Relaxed crystal structures

Sc2Sn3N4 (R-3m), relaxed in r2SCAN+rVV10:
{"group": "R-3m", "cell": {"a": 3.236, "c": 45.386}, "sites": [["Sc", "6c", 0, 0, 0.0636], ["Sn", "3a", 0, 0, 0], ["Sn", "6c", 0, 0, 0.4631], ["N", "6c", 0, 0, 0.3058], ["N", "6c", 0, 0, 0.4174]]}

Sc2Sn3N4 (R-3m), relaxed in r2SCAN+rVV10:
{"group": "R-3m", "cell": {"a": 3.254, "c": 44.873}, "sites": [["Sn", "3a", 0, 0, 0], ["N", "6c", 0, 0, 0.3064], ["Sc", "6c", 0, 0, 0.395], ["N", "6c", 0, 0, 0.0822], ["Sn", "6c", 0, 0, 0.1285]]}

Sc2Sn3N4 (P-3m1), relaxed in r2SCAN+rVV10:
{"group": "P-3m1", "cell": {"a": 3.264, "c": 15.284}, "sites": [["Sn", "1a", 0, 0, 0], ["N", "2d", "1/3", "2/3", 0.1218], ["Sc", "2d", "2/3", "1/3", 0.1865], ["N", "2c", 0, 0, 0.2865], ["Sn", "2d", "1/3", "2/3", 0.3684]]}

Sc2Sn3N4 (R3m), relaxed in r2SCAN+rVV10:
{"group": "R3m", "cell": {"a": 3.243, "c": 44.863}, "sites": [["Sn", "3a", 0, 0, 0], ["N", "3a", 0, 0, 0.0453], ["Sc", "3a", 0, 0, 0.7339], ["N", "3a", 0, 0, 0.4338], ["Sc", "3a", 0, 0, 0.125], ["N", "3a", 0, 0, 0.8239], ["Sn", "3a", 0, 0, 0.5192], ["N", "3a", 0, 0, 0.2096], ["Sn", "3a", 0, 0, 0.257]]}

Sn3N2 (P-3m1), no spin, relaxed in r2SCAN+rVV10:
{"group": "P-3m1", "cell": {"a": 3.278, "c": 9.759}, "sites": [["Sn", "1a", 0, 0, 0], ["N", "2d", "1/3", "2/3", 0.1132], ["Sn", "2d", "1/3", "2/3", 0.3259]]}

Sc2Sn3N4 (P3m1), relaxed in r2SCAN+rVV10:
{"group": "P3m1", "cell": {"a": 3.23, "c": 119.567}, "sites": [["Sn", "1a", 0, 0, 0], ["N", "1a", 0, 0, 0.0167], ["Sc", "1b", "1/3", "2/3", 0.0255], ["N", "1c", "2/3", "1/3", 0.0371], ["Sc", "1a", 0, 0, 0.0472], ["N", "1b", "1/3", "2/3", 0.0586], ["Sc", "1c", "2/3", "1/3", 0.0688], ["N", "1a", 0, 0, 0.08], ["Sc", "1b", "1/3", "2/3", 0.0904], ["N", "1c", "2/3", "1/3", 0.1015], ["Sc", "1a", 0, 0, 0.1119], ["N", "1b", "1/3", "2/3", 0.123], ["Sc", "1c", "2/3", "1/3", 0.1334], ["N", "1a", 0, 0, 0.1445], ["Sc", "1b", "1/3", "2/3", 0.1549], ["N", "1c", "2/3", "1/3", 0.166], ["Sc", "1a", 0, 0, 0.1764], ["N", "1b", "1/3", "2/3", 0.1875], ["Sc", "1c", "2/3", "1/3", 0.198], ["N", "1a", 0, 0, 0.2091], ["Sc", "1b", "1/3", "2/3", 0.2195], ["N", "1c", "2/3", "1/3", 0.2306], ["Sc", "1a", 0, 0, 0.241], ["N", "1b", "1/3", "2/3", 0.2521], ["Sc", "1c", "2/3", "1/3", 0.2625], ["N", "1a", 0, 0, 0.2736], ["Sc", "1b", "1/3", "2/3", 0.284], ["N", "1c", "2/3", "1/3", 0.2952], ["Sc", "1a", 0, 0, 0.3054], ["N", "1b", "1/3", "2/3", 0.3168], ["Sc", "1c", "2/3", "1/3", 0.3269], ["N", "1a", 0, 0, 0.3384], ["Sc", "1b", "1/3", "2/3", 0.3483], ["N", "1c", "2/3", "1/3", 0.3598], ["Sn", "1a", 0, 0, 0.3711], ["N", "1b", "1/3", "2/3", 0.3797], ["Sn", "1b", "1/3", "2/3", 0.3978], ["Sn", "1c", "2/3", "1/3", 0.4257], ["N", "1c", "2/3", "1/3", 0.443], ["Sn", "1a", 0, 0, 0.4524], ["N", "1b", "1/3", "2/3", 0.4617], ["Sn", "1b", "1/3", "2/3", 0.4791], ["Sn", "1c", "2/3", "1/3", 0.5078], ["N", "1c", "2/3", "1/3", 0.5251], ["Sn", "1a", 0, 0, 0.5345], ["N", "1b", "1/3", "2/3", 0.5439], ["Sn", "1b", "1/3", "2/3", 0.5612], ["Sn", "1c", "2/3", "1/3", 0.5897], ["N", "1c", "2/3", "1/3", 0.6071], ["Sn", "1a", 0, 0, 0.6164], ["N", "1b", "1/3", "2/3", 0.6258], ["Sn", "1b", "1/3", "2/3", 0.6431], ["Sn", "1c", "2/3", "1/3", 0.6717], ["N", "1c", "2/3", "1/3", 0.689], ["Sn", "1a", 0, 0, 0.6984], ["N", "1b", "1/3", "2/3", 0.7077], ["Sn", "1b", "1/3", "2/3", 0.7251], ["Sn", "1c", "2/3", "1/3", 0.7537], ["N", "1c", "2/3", "1/3", 0.771], ["Sn", "1a", 0, 0, 0.7804], ["N", "1b", "1/3", "2/3", 0.7897], ["Sn", "1b", "1/3", "2/3", 0.807], ["Sn", "1c", "2/3", "1/3", 0.8356], ["N", "1c", "2/3", "1/3", 0.8529], ["Sn", "1a", 0, 0, 0.8623], ["N", "1b", "1/3", "2/3", 0.8717], ["Sn", "1b", "1/3", "2/3", 0.889], ["Sn", "1c", "2/3", "1/3", 0.9176], ["N", "1c", "2/3", "1/3", 0.9349], ["Sn", "1a", 0, 0, 0.9443], ["N", "1b", "1/3", "2/3", 0.9537], ["Sn", "1b", "1/3", "2/3", 0.971]]}

Sn (P6/mmm), no spin, relaxed in r2SCAN+rVV10:
{"group": "P6/mmm", "cell": {"a": 3.222, "c": 3.007}, "sites": [["Sn", "1a", 0, 0, 0]]}

Sc2Sn3N4 (P21/m), relaxed in r2SCAN+rVV10:
{"group": "P2_1/m", "cell": {"a": 5.616, "b": 3.235, "c": 14.911, "beta": 90.96}, "sites": [["Sc", "2e", 0.245, 0.25, -0.0002], ["N", "2e", 0.0889, 0.75, 0.0835], ["N", "2e", 0.5842, 0.25, 0.0855], ["Sn", "2e", 0.4302, 0.75, 0.1769], ["Sc", "2e", 0.9281, 0.25, 0.1788], ["N", "2e", 0.7644, 0.75, 0.2472], ["N", "2e", 0.2688, 0.25, 0.2467], ["Sn", "2e", 0.7738, 0.75, 0.3854], ["Sn", "2e", 0.2765, 0.25, 0.3868]]}

Sc2Sn3N4 (P3m1), relaxed in r2SCAN+rVV10:
{"group": "P3m1", "cell": {"a": 3.203, "c": 142.242}, "sites": [["Sn", "1a", 0, 0, 0], ["N", "1a", 0, 0, 0.014], ["Sc", "1b", "1/3", "2/3", 0.0216], ["N", "1c", "2/3", "1/3", 0.0313], ["Sc", "1a", 0, 0, 0.0399], ["N", "1b", "1/3", "2/3", 0.0494], ["Sc", "1c", "2/3", "1/3", 0.0581], ["N", "1a", 0, 0, 0.0675], ["Sc", "1b", "1/3", "2/3", 0.0762], ["N", "1c", "2/3", "1/3", 0.0856], ["Sc", "1a", 0, 0, 0.0944], ["N", "1b", "1/3", "2/3", 0.1037], ["Sc", "1c", "2/3", "1/3", 0.1126], ["N", "1a", 0, 0, 0.1219], ["Sc", "1b", "1/3", "2/3", 0.1307], ["N", "1c", "2/3", "1/3", 0.14], ["Sc", "1a", 0, 0, 0.1489], ["N", "1b", "1/3", "2/3", 0.1582], ["Sc", "1c", "2/3", "1/3", 0.167], ["N", "1a", 0, 0, 0.1764], ["Sc", "1b", "1/3", "2/3", 0.1852], ["N", "1c", "2/3", "1/3", 0.1945], ["Sc", "1a", 0, 0, 0.2033], ["N", "1b", "1/3", "2/3", 0.2127], ["Sc", "1c", "2/3", "1/3", 0.2215], ["N", "1a", 0, 0, 0.2308], ["Sc", "1b", "1/3", "2/3", 0.2396], ["N", "1c", "2/3", "1/3", 0.249], ["Sc", "1a", 0, 0, 0.2577], ["N", "1b", "1/3", "2/3", 0.2672], ["Sc", "1c", "2/3", "1/3", 0.2757], ["N", "1a", 0, 0, 0.2855], ["Sc", "1b", "1/3", "2/3", 0.2938], ["N", "1c", "2/3", "1/3", 0.3036], ["Sn", "1a", 0, 0, 0.313], ["N", "1b", "1/3", "2/3", 0.3203], ["Sn", "1b", "1/3", "2/3", 0.3355], ["N", "1c", "2/3", "1/3", 0.3568], ["N", "1c", "2/3", "1/3", 0.3645], ["N", "1b", "1/3", "2/3", 0.3843], ["N", "1b", "1/3", "2/3", 0.392], ["N", "1c", "2/3", "1/3", 0.4118], ["N", "1c", "2/3", "1/3", 0.4195], ["N", "1b", "1/3", "2/3", 0.4395], ["N", "1b", "1/3", "2/3", 0.4471], ["N", "1c", "2/3", "1/3", 0.4671], ["N", "1c", "2/3", "1/3", 0.4747], ["N", "1b", "1/3", "2/3", 0.4946], ["N", "1b", "1/3", "2/3", 0.5023], ["N", "1c", "2/3", "1/3", 0.5221], ["N", "1c", "2/3", "1/3", 0.5298], ["Sn", "1a", 0, 0, 0.5537], ["Sn", "1a", 0, 0, 0.5747], ["Sn", "1a", 0, 0, 0.5958], ["Sn", "1a", 0, 0, 0.6169], ["Sn", "1a", 0, 0, 0.6383], ["Sn", "1a", 0, 0, 0.6595], ["Sn", "1a", 0, 0, 0.6808], ["Sn", "1a", 0, 0, 0.702], ["Sn", "1a", 0, 0, 0.7232], ["Sn", "1a", 0, 0, 0.7445], ["Sn", "1a", 0, 0, 0.7657], ["Sn", "1a", 0, 0, 0.7869], ["Sn", "1a", 0, 0, 0.8082], ["Sn", "1a", 0, 0, 0.8294], ["Sn", "1a", 0, 0, 0.8506], ["Sn", "1a", 0, 0, 0.8719], ["Sn", "1a", 0, 0, 0.8931], ["Sn", "1a", 0, 0, 0.9144], ["Sn", "1a", 0, 0, 0.9354], ["Sn", "1a", 0, 0, 0.9569], ["Sn", "1a", 0, 0, 0.978]]}

Sc2Sn3N4 (Pmm2), relaxed in r2SCAN+rVV10:
{"group": "Pmm2", "cell": {"a": 4.477, "b": 4.486, "c": 78.267}, "sites": [["Sc", "1a", 0, 0, 0], ["Sc", "1d", 0.5, 0.5, 0], ["N", "1b", 0, 0.5, 0.0002], ["N", "1c", 0.5, 0, 0.0002], ["N", "1a", 0, 0, 0.0283], ["N", "1d", 0.5, 0.5, 0.0283], ["Sc", "1b", 0, 0.5, 0.0282], ["Sc", "1c", 0.5, 0, 0.0282], ["Sc", "1a", 0, 0, 0.0569], ["Sc", "1d", 0.5, 0.5, 0.0569], ["N", "1b", 0, 0.5, 0.0571], ["N", "1c", 0.5, 0, 0.0571], ["N", "1a", 0, 0, 0.0857], ["N", "1d", 0.5, 0.5, 0.0858], ["Sc", "1b", 0, 0.5, 0.0855], ["Sc", "1c", 0.5, 0, 0.0856], ["Sc", "1a", 0, 0, 0.1143], ["Sc", "1d", 0.5, 0.5, 0.1142], ["N", "1b", 0, 0.5, 0.1145], ["N", "1c", 0.5, 0, 0.1145], ["N", "1a", 0, 0, 0.143], ["N", "1d", 0.5, 0.5, 0.1435], ["Sc", "1b", 0, 0.5, 0.1429], ["Sc", "1c", 0.5, 0, 0.1429], ["Sc", "1a", 0, 0, 0.1717], ["Sc", "1d", 0.5, 0.5, 0.1714], ["N", "1b", 0, 0.5, 0.1722], ["N", "1c", 0.5, 0, 0.1721], ["N", "1a", 0, 0, 0.1992], ["N", "1d", 0.5, 0.5, 0.2011], ["Sc", "1b", 0, 0.5, 0.1999], ["Sc", "1c", 0.5, 0, 0.2001], ["Sn", "1a", 0, 0, 0.239], ["Sn", "1d", 0.5, 0.5, 0.2308], ["Sn", "1c", 0.5, 0, 0.2669], ["Sn", "1d", 0.5, 0.5, 0.289], ["Sn", "1b", 0, 0.5, 0.3107], ["Sn", "1a", 0, 0, 0.3322], ["Sn", "1c", 0.5, 0, 0.3537], ["Sn", "1d", 0.5, 0.5, 0.3752], ["Sn", "1b", 0, 0.5, 0.3967], ["Sn", "1a", 0, 0, 0.4181], ["Sn", "1c", 0.5, 0, 0.4396], ["Sn", "1d", 0.5, 0.5, 0.4611], ["Sn", "1b", 0, 0.5, 0.4826], ["Sn", "1a", 0, 0, 0.504], ["Sn", "1c", 0.5, 0, 0.5255], ["Sn", "1d", 0.5, 0.5, 0.547], ["Sn", "1b", 0, 0.5, 0.5685], ["Sn", "1a", 0, 0, 0.59], ["Sn", "1c", 0.5, 0, 0.6115], ["Sn", "1d", 0.5, 0.5, 0.6331], ["Sn", "1b", 0, 0.5, 0.6548], ["Sn", "1a", 0, 0, 0.678], ["Sn", "1b", 0, 0.5, 0.7084], ["Sn", "1c", 0.5, 0, 0.7039], ["N", "1d", 0.5, 0.5, 0.7472], ["N", "1d", 0.5, 0.5, 0.7611], ["N", "1a", 0, 0, 0.7741], ["N", "1a", 0, 0, 0.7881], ["N", "1d", 0.5, 0.5, 0.8061], ["N", "1d", 0.5, 0.5, 0.82], ["N", "1a", 0, 0, 0.8355], ["N", "1a", 0, 0, 0.8495], ["N", "1d", 0.5, 0.5, 0.8667], ["N", "1d", 0.5, 0.5, 0.8807], ["N", "1a", 0, 0, 0.8958], ["N", "1a", 0, 0, 0.9097], ["N", "1d", 0.5, 0.5, 0.9547], ["N", "1d", 0.5, 0.5, 0.9687], ["N", "1a", 0, 0, 0.9549], ["N", "1a", 0, 0, 0.9689]]}

Sc2Sn3N4 (P-3m1), relaxed in r2SCAN+rVV10:
{"group": "P-3m1", "cell": {"a": 6.435, "c": 8.774}, "sites": [["Sc", "1a", 0, 0, 0], ["Sc", "3e", 0.5, 0, 0], ["Sn", "6i", 0.1637, 0.8363, 0.293], ["N", "2d", "1/3", "2/3", 0.1421], ["N", "6i", 0.1615, 0.8385, 0.8576]]}

Sc2Sn3N4 (P3m1), relaxed in r2SCAN+rVV10:
{"group": "P3m1", "cell": {"a": 3.241, "c": 14.909}, "sites": [["Sn", "1a", 0, 0, 0], ["N", "1a", 0, 0, 0.1364], ["Sc", "1b", "1/3", "2/3", 0.2025], ["N", "1c", "2/3", "1/3", 0.3023], ["Sc", "1a", 0, 0, 0.3763], ["N", "1b", "1/3", "2/3", 0.4734], ["Sn", "1c", "2/3", "1/3", 0.5596], ["N", "1a", 0, 0, 0.6308], ["Sn", "1a", 0, 0, 0.7737]]}

Sc2Sn3N4 (R3m), relaxed in r2SCAN+rVV10:
{"group": "R3m", "cell": {"a": 3.227, "c": 88.4}, "sites": [["Sc", "3a", 0, 0, 0], ["Sc", "3a", 0, 0, 0.0862], ["Sc", "3a", 0, 0, 0.3908], ["Sc", "3a", 0, 0, 0.6955], ["Sn", "3a", 0, 0, 0.1531], ["Sn", "3a", 0, 0, 0.1899], ["Sn", "3a", 0, 0, 0.3026], ["Sn", "3a", 0, 0, 0.7836], ["Sn", "3a", 0, 0, 0.8933], ["Sn", "3a", 0, 0, 0.9329], ["N", "3a", 0, 0, 0.0432], ["N", "3a", 0, 0, 0.1286], ["N", "3a", 0, 0, 0.2141], ["N", "3a", 0, 0, 0.347], ["N", "3a", 0, 0, 0.4351], ["N", "3a", 0, 0, 0.6514], ["N", "3a", 0, 0, 0.7394], ["N", "3a", 0, 0, 0.9578]]}

Sc2Sn3N4 (P3m1), no spin, relaxed in r2SCAN+rVV10:
{"group": "P3m1", "cell": {"a": 3.206, "c": 138.161}, "sites": [["Sn", "1b", "1/3", "2/3", 0], ["N", "1b", "1/3", "2/3", 0.0158], ["Sn", "1c", "2/3", "1/3", 0.0233], ["N", "1a", 0, 0, 0.033], ["Sc", "1b", "1/3", "2/3", 0.043], ["N", "1c", "2/3", "1/3", 0.0516], ["Sc", "1a", 0, 0, 0.0616], ["N", "1b", "1/3", "2/3", 0.0704], ["Sc", "1c", "2/3", "1/3", 0.0802], ["N", "1a", 0, 0, 0.0892], ["Sc", "1b", "1/3", "2/3", 0.0988], ["N", "1c", "2/3", "1/3", 0.1079], ["Sc", "1a", 0, 0, 0.1174], ["N", "1b", "1/3", "2/3", 0.1266], ["Sc", "1c", "2/3", "1/3", 0.136], ["N", "1a", 0, 0, 0.1453], ["Sc", "1b", "1/3", "2/3", 0.1547], ["N", "1c", "2/3", "1/3", 0.164], ["Sc", "1a", 0, 0, 0.1734], ["N", "1b", "1/3", "2/3", 0.1827], ["Sc", "1c", "2/3", "1/3", 0.192], ["N", "1a", 0, 0, 0.2014], ["Sc", "1b", "1/3", "2/3", 0.2107], ["N", "1c", "2/3", "1/3", 0.2201], ["Sc", "1a", 0, 0, 0.2293], ["N", "1b", "1/3", "2/3", 0.2388], ["Sc", "1c", "2/3", "1/3", 0.248], ["N", "1a", 0, 0, 0.2575], ["Sc", "1b", "1/3", "2/3", 0.2666], ["N", "1c", "2/3", "1/3", 0.2762], ["Sc", "1a", 0, 0, 0.2852], ["N", "1b", "1/3", "2/3", 0.295], ["Sc", "1c", "2/3", "1/3", 0.3037], ["N", "1a", 0, 0, 0.3138], ["Sc", "1b", "1/3", "2/3", 0.3224], ["N", "1c", "2/3", "1/3", 0.3324], ["Sn", "1a", 0, 0, 0.3421], ["N", "1b", "1/3", "2/3", 0.3496], ["Sn", "1b", "1/3", "2/3", 0.3652], ["N", "1c", "2/3", "1/3", 0.3872], ["N", "1c", "2/3", "1/3", 0.3951], ["N", "1b", "1/3", "2/3", 0.4155], ["N", "1b", "1/3", "2/3", 0.4234], ["N", "1c", "2/3", "1/3", 0.4439], ["N", "1c", "2/3", "1/3", 0.4518], ["N", "1b", "1/3", "2/3", 0.4723], ["N", "1b", "1/3", "2/3", 0.4802], ["N", "1c", "2/3", "1/3", 0.5008], ["N", "1c", "2/3", "1/3", 0.5087], ["N", "1b", "1/3", "2/3", 0.529], ["N", "1b", "1/3", "2/3", 0.537], ["Sn", "1c", "2/3", "1/3", 0.5592], ["N", "1c", "2/3", "1/3", 0.5749], ["Sn", "1b", "1/3", "2/3", 0.5827], ["Sn", "1b", "1/3", "2/3", 0.6053], ["Sn", "1b", "1/3", "2/3", 0.6276], ["Sn", "1b", "1/3", "2/3", 0.6496], ["Sn", "1b", "1/3", "2/3", 0.6713], ["Sn", "1b", "1/3", "2/3", 0.6931], ["Sn", "1b", "1/3", "2/3", 0.7151], ["Sn", "1b", "1/3", "2/3", 0.7369], ["Sn", "1b", "1/3", "2/3", 0.7588], ["Sn", "1b", "1/3", "2/3", 0.7806], ["Sn", "1b", "1/3", "2/3", 0.8025], ["Sn", "1b", "1/3", "2/3", 0.8244], ["Sn", "1b", "1/3", "2/3", 0.8462], ["Sn", "1b", "1/3", "2/3", 0.8681], ["Sn", "1b", "1/3", "2/3", 0.8899], ["Sn", "1b", "1/3", "2/3", 0.9119], ["Sn", "1b", "1/3", "2/3", 0.9336], ["Sn", "1b", "1/3", "2/3", 0.9554], ["Sn", "1b", "1/3", "2/3", 0.9773]]}
